Relaxed surfaces of AgHg4Se5 (R3m)

Miller indices refer to the conventional cell with roughly a = 4.3 Å, c = 53.3 Å. A slab's termination, or an adsorbate's site, needn't be the most stable one. Unless it was free, the lattice is the bulk crystal's, which may come from another functional.

A (11-20) slab (4 Ag, 16 Hg and 20 Se atoms), relaxed in r2SCAN with the first 20 atoms held:
40
Lattice="7.4871 0 0 2.4957 17.7491 0 0 0 20.8841" pbc="T T F"
Se 3.744 2.542 9.361
Hg 1.248 3.43 9.361
Se 1.248 6.133 9.361
Hg 6.239 7.06 9.361
Se 6.239 9.727 9.361
Hg 3.744 10.685 9.361
Se 3.744 13.329 9.361
Hg 8.735 14.335 9.361
Se 8.735 16.941 9.361
Ag 6.239 17.619 9.361
Se 7.487 2.542 11.523
Hg 4.991 3.43 11.523
Se 4.991 6.133 11.523
Hg 2.496 7.06 11.523
Se 2.496 9.727 11.523
Hg 7.487 10.685 11.523
Se 7.487 13.329 11.523
Hg 4.991 14.335 11.523
Se 4.991 16.941 11.523
Ag 2.496 17.619 11.523
Se 5.135 6.388 7.01
Se 2.666 9.874 7.038
Se 7.714 13.4 7.03
Se 7.472 2.796 7.119
Se 4.921 16.904 7.276
Hg 7.898 10.925 7.746
Hg 5.498 14.457 7.718
Ag 0.338 0.422 7.794
Hg 5.221 3.948 7.794
Hg 2.858 7.398 7.753
Ag 4.081 0.422 13.09
Hg 1.477 3.948 13.091
Hg 6.602 7.398 13.131
Hg 4.155 10.925 13.138
Hg 9.242 14.457 13.166
Se 8.664 16.904 13.608
Se 3.728 2.796 13.765
Se 6.409 9.874 13.846
Se 1.392 6.388 13.874
Se 3.97 13.4 13.854

A (11-20) slab with H added as an adsorbate (4 Ag, 1 H, 16 Hg and 20 Se atoms), relaxed in r2SCAN with the first 20 atoms held:
41
Lattice="7.4871 0 0 2.4957 17.7491 0 0 0 20.8841" pbc="T T F"
Se 5.135 6.388 5.76
Se 2.666 9.874 5.788
Se 7.714 13.4 5.78
Se 7.472 2.796 5.869
Se 4.921 16.904 6.026
Ag 0.338 0.422 6.544
Hg 5.221 3.948 6.544
Hg 2.858 7.398 6.503
Hg 7.898 10.925 6.496
Hg 5.498 14.457 6.468
Se 3.744 2.542 8.111
Hg 1.248 3.43 8.111
Se 1.248 6.133 8.111
Hg 6.239 7.06 8.111
Se 6.239 9.727 8.111
Hg 3.744 10.685 8.111
Se 3.744 13.329 8.111
Hg 8.735 14.335 8.111
Se 8.735 16.941 8.111
Ag 6.239 17.619 8.111
Se 4.804 16.785 10.09
Se 2.41 9.707 10.217
Se 7.478 2.505 10.307
Se 4.989 6.099 10.284
Se 7.589 13.368 10.329
Hg 4.948 3.305 10.362
Hg 2.448 7.004 10.377
Hg 7.35 10.707 10.401
Hg 4.986 14.111 10.391
Ag 9.858 17.506 10.435
Ag 7.136 17.268 10.768
Hg 1.261 4.053 11.865
Hg 6.51 7.428 11.904
Hg 4.013 10.825 11.875
Hg 9.31 14.56 12.109
Se 3.549 2.647 12.529
Se 1.331 6.425 12.729
Se 6.311 9.876 12.689
Se 3.97 13.295 12.697
Se 8.698 16.965 12.683
H 4.128 3.746 13.311

A (11-20) slab (4 Ag, 16 Hg and 20 Se atoms), relaxed in r2SCAN with the first 20 atoms held:
40
Lattice="7.4871 0 0 2.4957 17.7491 0 0 0 20.8841" pbc="T T F"
Se 5.135 6.388 5.76
Se 2.666 9.874 5.788
Se 7.714 13.4 5.78
Se 7.472 2.796 5.869
Se 4.921 16.904 6.026
Ag 0.338 0.422 6.544
Hg 5.221 3.948 6.544
Hg 2.858 7.398 6.503
Hg 7.898 10.925 6.496
Hg 5.498 14.457 6.468
Se 3.744 2.542 8.111
Hg 1.248 3.43 8.111
Se 1.248 6.133 8.111
Hg 6.239 7.06 8.111
Se 6.239 9.727 8.111
Hg 3.744 10.685 8.111
Se 3.744 13.329 8.111
Hg 8.735 14.335 8.111
Se 8.735 16.941 8.111
Ag 6.239 17.619 8.111
Se 7.409 2.463 10.248
Se 4.962 6.068 10.239
Se 2.454 9.685 10.24
Se 7.423 13.262 10.194
Se 4.98 16.942 10.238
Hg 2.428 6.962 10.422
Hg 7.392 10.579 10.433
Hg 4.899 14.299 10.41
Ag 9.914 17.47 10.373
Hg 4.841 3.261 10.48
Ag 3.987 0.358 11.937
Hg 1.315 3.856 11.86
Hg 6.486 7.332 11.898
Hg 4.046 10.88 11.901
Hg 9.085 14.371 11.891
Se 8.574 16.829 12.445
Se 3.582 2.724 12.674
Se 1.275 6.292 12.696
Se 6.292 9.799 12.689
Se 3.838 13.353 12.656
